Relaxed point defects in Co2Ge3S3 (R-3)

Each is one defect in a periodic cell, named by the atoms that it adds and removes. Nearby atoms may have rearranged, and its site needn't be the most stable one. Unless it was free, the lattice is the bulk crystal's, which may come from another functional.

One S vacancy (Co16Ge24S23), relaxed in r2SCAN:
63
Lattice="5.6515 9.7887 0 5.6515 -9.7887 0 5.6515 3.2629 -9.251" pbc="T T T"
S 10.163 -1.579 -9.247
S 13.223 -0.217 -9.19
S 10.497 1.779 -9.237
S 9.351 -4.429 -8.337
S 8.446 3.96 -8.349
S 10.462 10.312 -8.348
Co 11.269 -3.233 -8.16
Co 14.14 1.611 -8.181
Co 8.494 1.663 -8.187
Co 11.345 6.543 -8.225
Ge 8.568 -0.597 -7.778
Ge 12.144 2.684 -7.793
Ge 12.965 -1.878 -7.623
Ge 6.503 1.557 -7.035
Ge 15.06 3.374 -7.033
Ge 6.705 4.871 -7.017
Ge 10.37 8.212 -6.963
Ge 7.54 -3.371 -6.86
Ge 10.252 4.974 -6.908
Ge 10.434 -2.696 -6.053
Ge 14.05 0.641 -6.073
Ge 9.404 2.085 -6.099
Co 8.451 -1.613 -5.687
Co 5.657 3.263 -5.717
Co 11.32 3.282 -5.713
Co 8.439 8.161 -5.688
S 6.452 -0.548 -5.576
S 13.254 4.44 -5.554
S 8.516 5.893 -5.552
S 12.413 1.588 -4.664
S 12.094 -1.779 -4.606
S 9.362 0.182 -4.641
S 4.534 1.681 -4.611
S 7.595 3.079 -4.616
S 4.848 5.021 -4.603
S 8.454 -2.645 -3.675
S 3.711 -1.162 -3.706
S 10.485 3.804 -3.703
Co 5.638 0 -3.572
Co 8.493 4.873 -3.564
Co 8.518 -4.893 -3.549
Co 11.295 -0.003 -3.536
Ge 7.567 1.185 -3.175
Ge 2.923 2.651 -3.155
Ge 6.488 5.906 -3.141
Ge 6.544 -4.947 -2.385
Ge 6.703 -1.678 -2.397
Ge 9.413 6.637 -2.407
Ge 10.251 -1.644 -2.227
Ge 1.891 -0.112 -2.228
Ge 10.479 1.713 -2.217
Ge 4.819 0.602 -1.481
Ge 8.41 3.868 -1.481
Ge 3.872 4.929 -1.31
Co 5.653 -3.263 -1.083
Co 2.802 1.628 -1.103
Co 8.483 1.612 -1.079
Co 5.679 6.477 -1.06
S 6.546 -7.002 -0.894
S 8.52 -0.655 -0.926
S 7.605 7.697 -0.93
S 6.472 1.501 -0.05
S 6.825 4.849 -0.015
